Relaxed structures from a DFT study of gaseous Zn(CH2Ph)Cl; name: (benzyl)chlorozinc

They can include metastable forms and fragments. An ion may have rearranged or come apart. Learned potentials proposed many of the starting structures.

The neutral form of Zn(CH2Ph)Cl (7 C, 1 Cl, 7 H and 1 Zn atoms, singlet), relaxed in ωB97X-D3(BJ):
16
pbc="F F F"
Zn 1.923 2.279 0.631
C -1.05 0.54 -0.442
C -1.486 -0.443 -1.331
C -0.939 -1.726 -1.288
C 0.046 -2.016 -0.342
C 0.481 -1.032 0.547
C -0.06 0.263 0.514
C 0.436 1.336 1.452
H -1.489 1.542 -0.485
H -2.262 -0.202 -2.064
H -1.28 -2.497 -1.984
H 0.481 -3.019 -0.294
H 1.253 -1.272 1.285
H -0.359 2.062 1.681
H 0.774 0.904 2.406
Cl 3.53 3.28 -0.287

The cation of Zn(CH2Ph)Cl (7 C, 1 Cl, 7 H and 1 Zn atoms, charge +1, doublet), relaxed in ωB97X-D3(BJ):
16
pbc="F F F"
Zn -0.964 -1.336 -2.308
C -0.237 1.254 -0.218
C -0.548 1.593 1.077
C -0.211 0.716 2.136
C 0.449 -0.509 1.882
C 0.768 -0.862 0.592
C 0.441 0.014 -0.506
C 0.751 -0.355 -1.854
H -0.485 1.927 -1.045
H -1.052 2.538 1.295
H -0.464 0.99 3.164
H 0.708 -1.168 2.715
H 1.285 -1.803 0.384
H 0.77 0.453 -2.6
H 1.518 -1.13 -1.995
Cl -2.729 -2.323 -2.72

The anion of Zn(CH2Ph)Cl (7 C, 1 Cl, 7 H and 1 Zn atoms, charge -1, doublet), relaxed in ωB97X-D3(BJ):
16
pbc="F F F"
Zn 2.315 2.151 0.459
C -0.839 0.632 -0.103
C -1.579 -0.103 -1.027
C -1.242 -1.429 -1.327
C -0.14 -1.999 -0.681
C 0.598 -1.264 0.248
C 0.269 0.07 0.573
C 1.076 0.866 1.522
H -1.096 1.678 0.095
H -2.429 0.371 -1.531
H -1.822 -2.003 -2.056
H 0.148 -3.033 -0.903
H 1.458 -1.728 0.745
H 0.456 1.566 2.106
H 1.669 0.234 2.201
Cl 1.159 3.99 -0.321
